Relaxed point defects in CrMn7Co8S16 (P-4)

Each is one defect in a periodic cell, named by the atoms that it adds and removes. Nearby atoms may have rearranged, and its site needn't be the most stable one. Unless it was free, the lattice is the bulk crystal's, which may come from another functional.

One S vacancy (Co16Cr2Mn14S31, net moment 32 μB), relaxed in r2SCAN:
63
Lattice="-7.6397 -7.6397 0 0 7.6397 10.6042 -15.2794 15.2794 21.2083" pbc="T T T"
S -1.966 0.082 1.45
Co -1.892 1.929 2.701
Co -5.585 -2.688 3.266
S -3.684 1.974 4.097
Mn -7.63 -3.781 5.249
Co -7.63 -0.038 5.281
S -9.468 -0.008 6.62
S -5.807 0.061 6.646
S -5.697 3.773 6.616
S -1.979 4.078 6.556
Co -9.529 -1.805 8.018
Co -5.75 1.923 7.954
S -11.54 1.847 9.302
S -7.579 1.993 9.275
S -7.753 5.572 9.274
S -3.799 5.762 9.27
Co -10.541 -0.006 10.058
Cr -7.825 -0.02 10.493
Mn -11.432 3.81 10.627
Co -7.651 3.785 10.656
S -5.807 3.862 11.933
S -9.491 3.755 11.969
Mn -9.526 5.797 13.172
Mn -13.325 2.31 13.578
S -11.529 5.729 14.493
S -7.558 5.811 14.512
S -7.732 9.45 14.546
S -15.196 5.814 14.64
Co -11.488 3.924 15.89
Mn -11.435 7.659 15.884
Mn -7.68 11.439 15.9
Co -15.252 7.657 15.991
S -9.69 11.463 17.138
S -13.334 11.359 17.219
S -13.379 7.703 17.258
S -16.992 7.635 17.519
Co -9.574 13.206 18.548
Co -13.389 9.544 18.585
Mn -9.553 9.584 18.575
Mn -5.785 13.373 18.569
S -15.271 9.642 19.892
S -15.304 13.284 19.874
S -11.409 13.401 19.868
Cr -16.474 7.616 20.109
Co -19.19 7.621 21.158
Mn -19.113 11.45 21.233
Co -15.307 11.474 21.202
S -13.453 15.221 22.395
S -9.607 15.335 22.351
S -17.137 11.423 22.541
S -13.444 11.552 22.508
Co -17.17 9.514 23.753
Co -13.424 13.437 23.807
Mn -13.416 17.129 23.803
Mn -17.155 13.36 23.904
S -11.402 17.214 25.076
S -15.331 17.108 25.232
S -19.039 13.455 25.322
Co -19.197 11.439 26.396
Mn -19.001 15.34 26.746
Mn -17.215 17.5 29.129
Mn -13.365 20.98 29.127
S -19.151 17.13 30.459
